Relaxed point defects in Ag2InBSe4 (I-4)

Each is one defect in a periodic cell, named by the atoms that it adds and removes. Nearby atoms may have rearranged, and its site needn't be the most stable one. Unless it was free, the lattice is the bulk crystal's, which may come from another functional.

One interstitial Li atom (Ag12B6In6LiSe24, charge +1), relaxed in r2SCAN:
49
Lattice="-8.8931 2.9644 -5.3455 -2.9644 8.8931 5.3455 2.9644 8.8931 -5.3455" pbc="T T T"
Ag -5.942 8.904 -8.051
B -2.976 11.844 -8.019
Se -1.76 10.604 -6.892
Se -4.21 13.072 -6.901
Se -7.677 16.578 -6.911
Se -7.674 10.69 -6.824
In -5.94 5.886 -5.358
Ag -3.017 8.849 -5.407
Ag -8.871 2.991 -5.336
In -0.125 11.835 -5.286
In -5.851 11.869 -5.292
Ag -8.88 8.869 -5.233
Se -1.216 7.652 -3.861
Se -7.182 13.58 -3.862
Se -4.714 4.163 -3.832
Se -7.124 7.623 -3.82
Se -4.683 10.085 -3.819
Se 1.209 10.129 -3.829
Se -1.27 13.634 -3.823
Se -4.737 16.037 -3.845
Se -7.16 19.509 -3.837
Ag -8.913 5.934 -2.711
Ag -3.007 5.886 -2.681
B -5.923 8.875 -2.666
B -0.005 8.932 -2.665
Ag -8.883 11.826 -2.712
Ag -2.986 11.864 -2.702
B -5.973 14.823 -2.707
Ag -3.002 17.753 -2.719
Li -0.033 5.916 -2.57
Se -10.628 13.574 -1.575
Se -4.778 13.571 -1.574
Se -7.21 16.02 -1.56
Se -1.252 4.106 -1.46
Se -4.702 7.651 -1.536
Se -7.158 10.094 -1.544
Se -1.265 10.123 -1.545
Se -1.211 16.08 -1.545
In -3 14.823 -0.193
Ag 0.024 11.863 -0.063
Ag -5.97 5.928 -0.038
In -8.906 8.89 -0.024
In -2.989 8.89 -0.018
Ag -5.945 11.819 -0.007
Se -1.758 7.17 1.508
Se -4.216 10.607 1.517
Se -1.796 13.087 1.468
B -2.97 5.949 2.661
B -2.989 11.816 2.669

One interstitial Li atom (Ag12B6In6LiSe24, charge -1), loosely relaxed in r2SCAN:
49
Lattice="-8.8931 2.9644 -5.3455 -2.9644 8.8931 5.3455 2.9644 8.8931 -5.3455" pbc="T T T"
Se -4.151 10.691 -9.151
Ag -6.076 9.108 -8.063
B -2.931 11.871 -7.941
Ag -5.902 14.793 -7.92
Se -7.764 10.713 -6.853
Se -7.58 16.647 -6.945
Se -1.749 10.586 -6.828
Se -4.186 13.048 -6.77
In -5.892 5.863 -5.279
Ag -2.991 8.772 -5.29
In -5.99 11.876 -5.311
In -5.94 17.787 -5.277
Ag -3.08 14.83 -5.201
Se -0.861 7.715 -4.195
Se -1.047 13.727 -3.984
Se -7.187 7.606 -3.78
Se -4.804 10.048 -3.843
Se 1.31 10.203 -3.803
Se -7.207 13.658 -3.83
Se -4.782 16.088 -3.686
Se -4.621 4.259 -3.622
Ag -3.024 6.776 -3.16
Li -0.177 5.79 -3.009
B -0.014 8.951 -2.795
Ag -8.826 11.908 -2.65
B -6.003 8.861 -2.634
B -6.134 14.938 -2.551
Ag -2.87 17.716 -2.602
Ag -4.279 11.821 -2.116
Se -1.304 10.177 -1.798
Se -1.209 15.896 -1.589
Se -7.442 16.227 -1.58
Se -1.155 4.04 -1.547
Se -4.783 7.662 -1.469
Se -7.171 10.116 -1.468
Se -10.59 13.419 -1.359
In -2.227 13.333 -1.211
Se -5.119 14.052 -1.065
Ag 0.034 11.794 -0.181
In -2.877 8.954 -0.12
In -2.96 2.945 -0.015
Ag 0.008 5.803 -0.039
Ag -0.169 17.593 0.02
Ag -5.945 11.792 0.183
Se -1.574 7.278 1.418
Se -4.084 10.533 1.568
Se -1.636 12.958 1.646
B -2.82 6.083 2.539
B -2.787 11.717 2.78

One interstitial Li atom (Ag12B6In6LiSe24, atomic moments summing to 0.7 μB), relaxed in r2SCAN:
49
Lattice="-8.8931 2.9644 -5.3455 -2.9644 8.8931 5.3455 2.9644 8.8931 -5.3455" pbc="T T T"
Se -4.178 10.629 -9.075
Ag -6.116 8.706 -8.051
Ag -6.083 14.854 -7.965
Se -4.201 13.147 -6.917
Se -7.681 10.692 -6.82
Se -1.827 10.652 -6.761
Se -7.713 16.671 -6.844
Ag -8.715 8.72 -5.492
Ag -8.731 14.729 -5.393
In -5.91 5.863 -5.304
Ag -3.003 8.751 -5.26
In -5.87 11.882 -5.334
In -0.013 11.852 -5.338
Ag -2.936 14.713 -5.266
In -5.946 17.834 -5.314
Se -4.586 4.099 -3.874
Se -4.783 16.003 -3.883
Se -7.15 7.597 -3.771
Se -1.148 7.598 -3.825
Se -4.702 10.111 -3.789
Se 1.194 10.095 -3.812
Se -1.208 13.528 -3.776
Se -7.129 13.532 -3.743
Ag -3.31 6.279 -2.953
Ag -9.018 11.804 -2.779
Ag -3.285 17.864 -2.793
B -5.901 3.006 -2.641
B -5.978 8.916 -2.649
B -0.076 8.916 -2.621
B -5.949 14.815 -2.599
Ag -3.223 11.999 -2.479
Se -1.254 16.193 -1.905
Se -1.218 4.082 -1.559
Se -7.22 10.156 -1.562
Se -1.297 10.174 -1.556
Se -7.252 16.058 -1.54
Se -4.819 7.724 -1.416
Se -10.622 13.458 -1.435
Se -4.591 13.933 -1.342
Ag -5.563 11.756 -0.372
In -2.938 8.88 -0.004
Ag -0.058 17.637 0.016
In -1.851 15.403 0.517
Li -4.342 13.583 1.23
Se -1.649 7.037 1.306
Se -1.841 12.789 1.434
Se -4.259 10.497 1.574
B -2.931 5.99 2.564
B -2.961 11.669 2.758

One interstitial Mg atom (Ag12B6In6MgSe24, charge +2), loosely relaxed in r2SCAN:
49
Lattice="-8.8931 2.9644 -5.3455 -2.9644 8.8931 5.3455 2.9644 8.8931 -5.3455" pbc="T T T"
Ag -5.856 11.823 -10.638
Ag -5.958 8.955 -8.093
B -2.916 11.855 -7.951
Ag -5.998 14.85 -8.024
Se -7.62 10.646 -6.858
Se -4.181 13.103 -6.93
Se -1.76 10.62 -6.796
Se -7.685 16.561 -6.832
In -5.901 5.968 -5.376
Ag -8.771 8.876 -5.387
Ag -8.864 14.715 -5.351
In -0.03 11.809 -5.277
In -5.865 11.872 -5.344
Ag -2.961 14.66 -5.284
In -5.915 17.708 -5.296
Ag -3.002 8.802 -5.236
Se -1.099 7.558 -3.892
Se -4.591 4.232 -3.81
Mg -1.854 4.534 -3.845
Se -7.143 7.625 -3.806
Se -4.704 10.133 -3.769
Se 1.248 10.07 -3.828
Se -7.081 13.588 -3.796
Se -1.194 13.566 -3.771
Se -4.64 15.994 -3.77
Se -7.051 19.532 -3.812
Ag -3.404 6.659 -3.101
Ag -8.939 11.891 -2.852
B -5.991 8.937 -2.651
B 0.048 8.877 -2.642
Ag -3.026 11.915 -2.629
B -5.918 14.845 -2.607
Se -1.114 16.162 -1.665
Se -7.335 10.105 -1.633
Se -1.236 10.09 -1.59
Se -7.171 16.098 -1.568
Se -10.543 13.529 -1.52
Se -1.16 4.098 -1.448
Se -4.899 7.771 -1.349
Se -4.726 13.621 -1.335
In -2.685 14.88 -0.183
In -2.914 8.853 -0.056
Ag -6.037 11.518 -0.007
Se -1.688 7.094 1.417
Se -1.721 13.053 1.514
Se -4.126 10.592 1.551
B -2.889 5.936 2.645
Ag -6.026 8.976 2.619
B -2.878 11.791 2.76

One interstitial Mg atom (Ag12B6In6MgSe24), loosely relaxed in r2SCAN:
49
Lattice="-8.8931 2.9644 -5.3455 -2.9644 8.8931 5.3455 2.9644 8.8931 -5.3455" pbc="T T T"
Ag -5.934 11.839 -10.643
Se -4.16 10.696 -9.017
Ag -6.072 14.853 -7.948
Ag -6.165 8.751 -7.79
Se -4.182 13.175 -6.883
Se -7.724 16.681 -6.884
Se -1.853 10.65 -6.715
Se -7.733 10.71 -6.736
Ag -8.691 8.594 -5.595
In -5.952 5.84 -5.313
In -0.069 11.825 -5.271
In -5.891 11.931 -5.331
In -6.021 17.871 -5.291
Ag -3.032 8.728 -5.188
Ag -2.957 14.784 -5.237
Se -1.038 7.576 -3.94
Se -4.846 16.014 -3.88
Se -4.547 4.155 -3.834
Se -7.172 7.59 -3.769
Se -4.747 10.132 -3.796
Se 1.193 10.092 -3.775
Se -7.199 13.581 -3.793
Se -1.238 13.553 -3.778
Ag -3.313 6.485 -3.141
Ag -8.957 11.697 -2.886
Ag -3.364 17.844 -2.753
B -5.865 3.04 -2.602
B -6.005 8.927 -2.646
B -0.069 8.885 -2.62
B -6.013 14.818 -2.617
Ag -3.185 11.959 -2.498
Se -1.22 16.262 -2.001
Se -1.323 10.142 -1.58
Se -1.24 3.926 -1.547
Se -4.834 7.717 -1.456
Se -7.229 10.151 -1.526
Se -10.549 13.349 -1.5
Se -7.266 16.049 -1.505
Se -4.606 13.904 -1.395
Ag -5.545 11.759 -0.323
Ag -0.004 11.872 -0.052
In -2.935 8.823 -0.023
In -1.323 15.366 0.466
Se -1.617 6.965 1.21
Mg -4.243 13.761 1.238
Se -4.314 10.391 1.556
Se -1.908 12.743 1.585
B -2.93 6.031 2.516
B -2.991 11.491 2.754

One interstitial Mg atom (Ag12B6In6MgSe24, charge +1, atomic moments summing to 0.7 μB), relaxed in r2SCAN:
49
Lattice="-8.8931 2.9644 -5.3455 -2.9644 8.8931 5.3455 2.9644 8.8931 -5.3455" pbc="T T T"
Se -4.168 10.642 -9.047
Ag -6.186 8.636 -7.945
Ag -6.088 14.874 -7.939
Se -4.187 13.161 -6.917
Se -7.676 10.694 -6.812
Se -7.726 16.677 -6.827
Se -1.828 10.643 -6.748
Ag -8.694 8.7 -5.538
Ag -8.766 14.725 -5.416
In -5.942 5.863 -5.289
In -0.059 11.848 -5.297
In -5.859 11.903 -5.338
In -5.957 17.839 -5.291
Ag -8.872 20.677 -5.317
Ag -3.042 8.753 -5.239
Ag -2.957 14.732 -5.247
Se -4.56 4.122 -3.865
Se -1.095 7.587 -3.9
Se -4.801 15.997 -3.854
Se -7.176 7.603 -3.766
Se -4.719 10.12 -3.785
Se 1.204 10.096 -3.809
Se -7.153 13.542 -3.763
Se -1.228 13.549 -3.756
Ag -3.391 6.456 -3.113
Ag -8.979 11.734 -2.857
Ag -3.295 17.841 -2.754
B -5.886 3.012 -2.617
B -6 8.927 -2.644
B -0.052 8.906 -2.624
B -5.99 14.813 -2.598
Ag -3.189 11.974 -2.509
Se -1.223 16.232 -1.902
Se -1.201 4.017 -1.551
Se -1.301 10.147 -1.581
Se -7.234 10.154 -1.547
Se -10.555 13.419 -1.495
Se -7.263 16.051 -1.516
Se -4.849 7.729 -1.419
Se -4.604 13.895 -1.359
Ag -5.564 11.715 -0.336
In -2.923 8.834 -0.029
In -1.643 15.494 0.542
Se -1.644 6.997 1.276
Mg -4.379 13.681 1.257
Se -1.904 12.786 1.413
Se -4.255 10.444 1.579
B -2.922 5.998 2.57
B -2.95 11.598 2.764

One interstitial O atom (Ag12B6In6OSe24, charge -2), loosely relaxed in r2SCAN:
49
Lattice="-8.8931 2.9644 -5.3455 -2.9644 8.8931 5.3455 2.9644 8.8931 -5.3455" pbc="T T T"
Ag -5.789 9.151 -7.993
Se -4.178 13.161 -6.884
Se -7.672 16.617 -6.921
Se -7.607 10.588 -6.823
Se -1.794 10.649 -6.774
In 0.025 11.807 -5.293
In -5.935 11.953 -5.337
In -5.861 5.952 -5.242
Ag -2.83 8.661 -5.207
Ag -8.978 9.107 -5.085
Se -0.935 7.415 -3.998
Se -7.334 13.702 -3.986
Se 1.334 10.032 -3.874
Se -4.682 10.139 -3.933
Se -1.223 13.604 -3.897
Se -4.806 16.079 -3.895
Se -7.021 19.638 -3.888
Se -7.115 7.733 -3.773
Se -4.549 4.289 -3.689
Ag -3.018 11.955 -2.889
Ag -9.006 11.877 -2.784
B -6.13 14.922 -2.753
Ag -8.941 5.977 -2.723
B 0.104 8.748 -2.747
B -5.891 9.002 -2.66
B -5.846 3.05 -2.623
Ag -2.863 6.218 -2.647
Ag -3.136 17.523 -2.362
Se -1.116 10.026 -1.801
Se -5.066 13.588 -1.722
Se -7.13 10.26 -1.555
Se -7.271 16.16 -1.56
Se -4.623 7.944 -1.436
Se -1.405 15.718 -1.416
Se -1.169 4.255 -1.278
Se -10.611 13.536 -1.241
O -3.162 11.795 -0.601
Ag -5.852 6.069 -0.073
In -8.864 8.963 -0.096
In -3.075 9.726 -0.104
Ag -0.294 11.948 -0.136
In -3.01 13.898 -0.13
Ag -0.125 17.496 -0.093
Ag -5.737 11.722 0.195
Se -2 7.371 1.467
Se -1.646 13.046 1.913
Se -4.273 10.529 2.076
B -2.997 5.993 2.641
B -2.935 11.842 2.992

One interstitial O atom (Ag12B6In6OSe24), loosely relaxed in r2SCAN:
49
Lattice="-8.8931 2.9644 -5.3455 -2.9644 8.8931 5.3455 2.9644 8.8931 -5.3455" pbc="T T T"
Se -4.231 10.758 -9.25
Ag -5.65 9.042 -7.819
Se -7.626 10.601 -6.859
Se -1.782 10.645 -6.931
Se -4.245 13.12 -6.899
Se -7.819 16.567 -6.893
In -5.881 5.915 -5.413
In -0.061 11.824 -5.352
Ag -2.932 8.925 -5.326
In -5.922 11.88 -5.334
Se -4.756 16.297 -4.096
Se -7.114 7.662 -3.915
Se -1.13 7.658 -3.87
Se -1.338 13.563 -3.876
Se -4.697 4.257 -3.773
Se -4.66 10.165 -3.822
Se 1.243 10.151 -3.803
Se -7.068 13.643 -3.839
B -5.914 8.915 -2.754
Ag -8.972 12.036 -2.788
B -5.748 14.96 -2.807
B -5.963 3.039 -2.678
Ag -2.884 5.994 -2.729
Ag -8.92 6.053 -2.713
B 0.067 8.869 -2.665
B -0.129 14.806 -2.707
Ag -2.833 11.767 -2.508
O -4.621 14.417 -2.249
Se -7.263 10.148 -1.746
Se -4.725 7.687 -1.591
Se -1.449 15.998 -1.647
Se -1.255 4.153 -1.521
Se -1.154 10.031 -1.477
Se -7.044 16.024 -1.488
Se -10.693 13.54 -1.433
Se -4.521 13.069 -0.947
In -9.059 9.049 -0.188
Ag -5.969 5.969 -0.057
In -2.965 8.825 -0.051
Ag -0.238 17.654 -0.091
Ag -0.063 5.929 -0.002
Ag -0.046 11.832 0.065
In -2.775 14.682 0.191
Ag -6.34 11.35 0.304
Se -4.022 10.756 1.376
Se -1.812 7.135 1.537
Se -1.515 13.118 1.813
Ag -5.95 9.103 2.325
B -2.876 11.89 2.751

One interstitial O atom (Ag12B6In6OSe24, charge -1, atomic moments summing to 0.7 μB), loosely relaxed in r2SCAN:
49
Lattice="-8.8931 2.9644 -5.3455 -2.9644 8.8931 5.3455 2.9644 8.8931 -5.3455" pbc="T T T"
Ag -5.904 9.255 -8.229
Ag -6.073 14.93 -7.987
Se -7.71 10.536 -6.883
Se -1.839 10.661 -6.859
Se -4.31 13.067 -6.914
Se -7.883 16.496 -6.794
In -5.807 5.946 -5.373
Ag -3.107 14.754 -5.361
In -6.08 11.85 -5.34
Ag -2.978 8.881 -5.215
Ag -8.967 14.391 -5.115
Se -1.094 7.589 -3.968
Se -1.173 13.599 -4.025
Se -7.113 19.707 -4.007
Se -4.798 10.095 -3.885
Se -4.657 16.327 -3.918
Se -7.145 7.566 -3.823
Se 1.263 10.071 -3.834
Se -6.946 13.568 -3.762
Se -4.621 4.277 -3.736
Ag -2.688 11.677 -3.099
Ag -8.953 12.112 -2.979
B -5.948 3.056 -2.678
Ag -2.937 6.184 -2.738
B 0.028 8.782 -2.715
B -5.981 8.892 -2.702
B -0.048 14.797 -2.698
B -5.517 15.706 -2.159
Se -7.331 10.105 -1.715
Se -1.417 15.947 -1.704
Se -1.231 4.169 -1.608
Se -1.206 10.004 -1.643
Se -7.369 16.345 -1.636
Se -4.795 7.693 -1.487
Se -10.614 13.585 -1.406
O -4.754 15.152 -1.296
Se -4.119 12.355 -1.034
Ag -0.226 17.638 -0.19
In -2.902 2.876 -0.076
In -2.906 8.807 -0.066
In -9.031 8.94 -0.143
In -3 14.515 -0.131
Ag -0.031 5.805 0.036
Ag -6.268 11.516 0.161
Se -1.718 7.121 1.547
Se -3.965 10.611 1.528
Se -1.543 13.095 1.656
Ag -6.001 9.26 2.372
B -2.797 11.906 2.745

One interstitial Co atom (Ag12B6CoIn6Se24, charge +3, atomic moments summing to 2 μB), loosely relaxed in r2SCAN:
49
Lattice="-8.8931 2.9644 -5.3455 -2.9644 8.8931 5.3455 2.9644 8.8931 -5.3455" pbc="T T T"
Se -4.291 10.615 -9.203
Ag -5.935 8.903 -7.997
B -3.153 11.843 -8.025
Ag -5.996 14.843 -8.041
Se -1.823 10.678 -6.889
Se -4.324 13.059 -6.889
Se -7.696 16.577 -6.896
Se -7.723 10.577 -6.838
In -5.871 6.046 -5.407
Ag -8.845 14.785 -5.403
Ag -3.036 14.769 -5.429
Ag -2.937 8.85 -5.274
In -6.009 11.828 -5.306
In -5.957 17.762 -5.339
In -0.059 11.829 -5.073
Se -4.792 4.132 -3.806
Se -7.17 7.644 -3.828
Se -1.24 7.615 -3.784
Se 1.222 10.037 -3.766
Se -4.705 10.116 -3.816
Se -7.161 13.611 -3.802
Se -1.305 13.659 -3.795
Se -4.686 16.04 -3.845
Ag -2.953 5.873 -2.664
B -5.93 8.879 -2.688
Ag -8.815 11.818 -2.659
Ag -2.977 11.839 -2.657
B -5.9 14.83 -2.678
Ag -3.006 17.782 -2.691
Co -2.973 2.939 -2.65
B -0.038 8.847 -2.615
B -0.034 14.855 -2.643
Se -4.745 7.603 -1.573
Se -7.085 16.095 -1.553
Se -1.19 4.088 -1.49
Se -7.152 10.07 -1.515
Se -1.261 10.098 -1.504
Se -10.528 13.582 -1.519
Se -4.691 13.603 -1.536
Se -1.277 16.055 -1.518
In -3.004 8.775 -0.078
Ag -5.924 11.851 -0.082
In -2.958 14.801 0.027
Ag -0.074 5.961 0.09
Se -4.109 10.671 1.544
Se -1.654 13.085 1.533
Se -1.779 7.203 1.582
B -2.796 11.86 2.691
Ag -3.001 8.933 5.259

One interstitial Co atom (Ag12B6CoIn6Se24, charge +1, atomic moments summing to 1.9 μB), relaxed in r2SCAN:
49
Lattice="-8.8931 2.9644 -5.3455 -2.9644 8.8931 5.3455 2.9644 8.8931 -5.3455" pbc="T T T"
Ag -5.717 8.835 -8.057
B -2.945 11.814 -8.018
Se -7.704 10.68 -6.968
Se -1.732 10.57 -6.899
Se -4.191 13.024 -6.895
Se -7.641 16.552 -6.948
Ag -3.109 8.874 -5.473
Ag -3.073 14.838 -5.398
In -5.928 17.75 -5.371
In -5.97 5.804 -5.342
Ag 2.805 8.829 -5.253
In -5.908 11.806 -5.349
In -0.11 11.866 -5.33
Ag -8.852 14.956 -5.339
Se -7.126 7.671 -3.913
Se -1.201 7.838 -3.879
Se -7.175 13.568 -3.879
Se -1.27 13.658 -3.871
Se -7.136 19.517 -3.875
Se -4.678 4.146 -3.802
Se -4.677 10.101 -3.813
Se 1.237 10.258 -3.785
Se -4.731 16.035 -3.799
Co -0.248 5.936 -2.853
Ag -2.998 5.991 -2.774
Ag -8.768 5.97 -2.71
B -5.915 8.872 -2.698
B -0.015 9.072 -2.66
Ag -8.838 11.798 -2.729
Ag -2.908 11.853 -2.728
B -5.933 14.752 -2.701
Se -1.202 4.041 -1.574
Se -4.721 7.631 -1.558
Se -7.15 10.069 -1.55
Se -4.733 13.478 -1.589
Se -1.232 10.206 -1.462
Se -10.634 13.399 -1.494
Se -7.17 15.897 -1.505
Se -1.227 16 -1.53
Ag -0.024 5.902 -0.057
In -2.96 8.839 -0.059
In -2.986 14.703 -0.126
Ag -5.942 11.78 0.016
Se -1.729 7.141 1.488
Se -4.167 10.54 1.486
Se -1.729 13.024 1.66
B -2.952 5.923 2.64
Ag -5.903 8.846 2.649
B -2.905 11.643 2.697

One interstitial Co atom (Ag12B6CoIn6Se24, charge -1, atomic moments summing to 1.9 μB), loosely relaxed in r2SCAN:
49
Lattice="-8.8931 2.9644 -5.3455 -2.9644 8.8931 5.3455 2.9644 8.8931 -5.3455" pbc="T T T"
Ag -6.099 9.685 -8.211
Se -4.216 13.14 -6.963
Se -1.765 10.68 -6.803
Se -7.865 16.601 -6.8
Se -7.888 10.81 -6.718
Ag -2.943 8.783 -5.359
In -5.943 11.963 -5.377
In -5.754 5.901 -5.301
In -0.043 11.879 -5.262
Ag 2.684 8.723 -5.171
Se -7.325 13.732 -4.079
Se -4.763 10.113 -3.974
Se -4.796 16.032 -3.98
Se -7.165 7.67 -3.941
Se -1.108 7.725 -3.911
Se -1.304 13.686 -3.866
Se -6.997 19.615 -3.919
Se -4.542 4.192 -3.764
Se 1.185 10.231 -3.671
Ag -2.241 5.423 -3.21
Se -10.058 16.123 -3.063
B -5.962 8.893 -2.768
Ag -3.142 11.947 -2.782
B -6.09 14.841 -2.841
B -5.854 3.041 -2.651
Ag -8.964 6.174 -2.667
Ag -8.779 11.985 -2.71
B -0.138 9.017 -2.624
B -0.107 14.901 -2.642
Ag -3.255 17.626 -2.565
Se -4.669 7.558 -1.882
Se -4.854 13.67 -1.765
Se -7.14 10.142 -1.61
Se -1.5 10.187 -1.572
Se -7.183 16.095 -1.625
Se -1.418 15.99 -1.47
Se -1.043 4.109 -1.267
Se -10.532 13.363 -1.185
Ag -5.902 6.052 -0.159
In -3.169 8.75 -0.136
In -8.905 8.906 -0.143
Ag -5.664 11.881 -0.094
Ag -0.562 11.945 0.039
In -2.979 14.421 0.031
Ag -0.146 6.084 0.187
Se -4.426 10.271 1.484
Co -3.268 12.284 1.494
Se -1.856 7.3 1.638
B -2.424 11.981 3.253

One interstitial Co atom (Ag12B6CoIn6Se24, charge -3), loosely relaxed in r2SCAN:
49
Lattice="-8.8931 2.9644 -5.3455 -2.9644 8.8931 5.3455 2.9644 8.8931 -5.3455" pbc="T T T"
Ag -5.546 9.353 -8.003
Se -7.506 10.609 -6.909
Se -4.22 13.165 -6.931
Se -7.737 16.6 -6.937
Se -1.879 10.658 -6.769
In -5.941 11.973 -5.299
In -5.756 5.959 -5.241
Ag -8.867 9.124 -5.193
Ag -2.886 8.621 -5.051
Se -0.807 7.393 -4.142
Se -7.445 13.76 -4.099
Se -4.888 15.931 -4.058
Se -6.998 19.782 -4.064
Se 1.38 10.067 -3.966
Se -1.193 13.461 -3.872
Se -7.092 7.724 -3.812
Se -4.665 10.182 -3.81
Se -4.481 4.274 -3.674
Ag -3.548 17.87 -3.112
B 0.196 8.733 -2.884
Ag -2.812 6.351 -2.79
B -6.243 14.912 -2.828
B -5.846 3.081 -2.652
Ag -8.965 6.018 -2.745
B -5.904 8.953 -2.653
Ag -8.96 11.985 -2.749
Se -1.178 9.82 -1.892
Ag -3.527 11.569 -1.727
Se -1.458 15.822 -1.702
Se -7.152 10.208 -1.552
Se -5.221 13.689 -1.591
Se -7.257 16.241 -1.608
Se -4.683 7.784 -1.46
Se -1.092 4.357 -1.365
Se -10.545 13.639 -1.234
Ag -0.697 11.964 -0.481
In -2.87 14.034 -0.314
Ag -0.228 17.569 -0.348
In -2.861 2.938 -0.113
Ag -5.769 5.873 -0.052
In -8.934 8.937 -0.129
In -3.052 9.377 0.043
Ag -5.659 11.519 0.292
Co -2.977 11.779 1.002
Se -1.858 7.311 1.463
Se -1.386 13.221 1.947
Se -4.334 10.311 2.263
B -3.011 5.947 2.531
B -2.65 12.093 2.985

One interstitial Co atom (Ag12B6CoIn6Se24, charge -2, atomic moments summing to 1.1 μB), loosely relaxed in r2SCAN:
49
Lattice="-8.8931 2.9644 -5.3455 -2.9644 8.8931 5.3455 2.9644 8.8931 -5.3455" pbc="T T T"
Ag -5.427 9.263 -7.865
Se -7.735 16.62 -6.976
Se -7.483 10.551 -6.941
Se -4.193 13.148 -6.918
Se -1.819 10.633 -6.846
In -0.023 11.833 -5.359
In -5.888 5.92 -5.253
In -5.936 11.933 -5.325
Ag -2.877 8.732 -5.191
Ag -8.926 9.228 -5.213
Se -0.915 7.425 -4.105
Se -7.453 13.744 -4.15
Se -4.926 16.002 -4.041
Se -7.01 19.739 -4.022
Se -7.152 7.761 -3.877
Se 1.299 10.091 -3.905
Se -4.64 10.178 -3.813
Se -1.299 13.52 -3.809
Se -4.531 4.309 -3.71
Ag -8.901 11.863 -2.891
B -6.237 14.857 -2.882
B 0.169 8.703 -2.847
B -5.845 3.069 -2.678
Ag -8.914 5.994 -2.734
Ag -2.716 6.128 -2.666
B -5.906 8.94 -2.708
Ag -3.328 17.391 -2.553
Ag -3.112 11.636 -1.854
Se -5.028 13.633 -1.809
Se -1.103 9.765 -1.679
Se -4.683 7.748 -1.553
Se -7.122 10.223 -1.596
Se -1.352 15.89 -1.555
Se -7.229 16.085 -1.549
Se -10.574 13.579 -1.395
Se -1.148 4.286 -1.266
Ag -0.6 12.062 -0.379
In -2.889 14.131 -0.288
In -8.913 8.984 -0.181
Ag -0.154 17.681 -0.196
Ag -5.842 5.969 -0.025
In -3.206 9.334 -0.014
Ag -5.678 11.861 0.064
Co -2.964 11.794 0.97
Se -1.967 7.348 1.423
Se -4.592 10.45 1.976
Se -1.51 13.326 2.009
B -3.03 5.981 2.543
B -2.734 12.094 2.994

One interstitial Co atom (Ag12B6CoIn6Se24, atomic moments summing to 1.1 μB), loosely relaxed in r2SCAN:
49
Lattice="-8.8931 2.9644 -5.3455 -2.9644 8.8931 5.3455 2.9644 8.8931 -5.3455" pbc="T T T"
Ag -6.075 9.619 -8.295
Se -4.181 13.118 -6.959
Se -7.743 16.583 -6.852
Se -1.734 10.68 -6.839
Se -7.843 10.754 -6.771
Ag -3.047 8.803 -5.521
In -5.897 11.891 -5.417
In -5.786 5.914 -5.294
In -0.008 11.892 -5.308
Ag 2.729 8.763 -5.222
Se -6.99 19.633 -3.96
Se -7.152 7.69 -3.932
Se -1.232 7.823 -3.888
Se -4.711 10.109 -3.943
Se -7.215 13.543 -3.914
Se -4.791 15.98 -3.946
Se -4.538 4.182 -3.82
Se -1.278 13.632 -3.845
Se 1.194 10.222 -3.709
Ag -2.663 5.83 -2.919
B -5.933 8.892 -2.763
Ag -3.047 11.868 -2.785
B -6.042 14.8 -2.76
B -5.838 3.032 -2.678
Ag -8.888 6.082 -2.709
Ag -8.888 11.89 -2.651
B -0.097 9.026 -2.609
B -0.098 14.839 -2.612
Ag -3.222 17.548 -2.542
Se -4.678 7.587 -1.766
Se -4.744 13.635 -1.671
Se -7.269 16.046 -1.696
Se -7.133 10.107 -1.599
Se -1.393 10.187 -1.492
Se -1.112 4.231 -1.367
Se -1.391 15.924 -1.399
Se -10.594 13.498 -1.276
Ag -5.885 5.998 -0.109
In -3.124 8.797 -0.089
In -8.867 8.884 -0.087
Ag -5.676 11.816 -0.135
Ag -0.099 11.855 0.008
Ag -0.13 6.103 0.2
In -3.11 14.654 0.194
Se -4.469 10.278 1.525
Co -3.556 12.38 1.517
Se -1.888 7.269 1.65
Se -1.339 13.199 1.91
B -2.512 12.073 3.117

One interstitial Co atom (Ag12B6CoIn6Se24, charge +2, atomic moments summing to 2.8 μB), loosely relaxed in r2SCAN:
49
Lattice="-8.8931 2.9644 -5.3455 -2.9644 8.8931 5.3455 2.9644 8.8931 -5.3455" pbc="T T T"
Ag -5.945 11.878 -10.592
Ag -5.936 8.859 -8.086
B -2.972 11.802 -8.013
Se -1.731 10.581 -6.888
Se -7.722 10.726 -6.917
Se -4.215 13.034 -6.915
Se -7.649 16.573 -6.935
Ag -3.035 8.805 -5.457
In -5.942 5.83 -5.371
Ag -8.81 14.879 -5.39
Ag -8.854 8.872 -5.278
In -5.835 11.825 -5.275
In -0.147 11.892 -5.297
Se -7.101 7.632 -3.871
Se -7.2 13.538 -3.862
Se -4.711 4.123 -3.826
Se -1.158 7.7 -3.845
Se -4.633 10.057 -3.811
Se 1.22 10.235 -3.831
Se -1.294 13.68 -3.829
Se -4.743 16.008 -3.846
Se -7.158 19.476 -3.83
Ag -2.96 5.829 -2.729
Co -0.016 5.926 -2.662
Ag -8.823 5.973 -2.702
B -5.884 8.84 -2.684
B -0.023 9.082 -2.684
Ag -8.833 11.738 -2.706
Ag -3.004 11.913 -2.699
B -5.978 14.79 -2.724
Ag -3.01 17.691 -2.701
Se -4.661 7.59 -1.585
Se -10.602 13.466 -1.565
Se -4.81 13.538 -1.552
Se -7.225 15.978 -1.583
Se -1.164 4.07 -1.538
Se -7.108 10.048 -1.54
Se -1.275 10.202 -1.521
Se -1.157 16.091 -1.537
In -2.989 14.828 -0.281
Ag -6.009 5.941 -0.086
In -2.97 8.849 -0.056
In -8.887 8.873 -0.032
Ag -5.937 11.767 0.031
Se -1.728 7.151 1.482
Se -4.21 10.517 1.506
Se -1.843 13.038 1.493
B -2.944 5.94 2.642
B -2.952 11.656 2.655
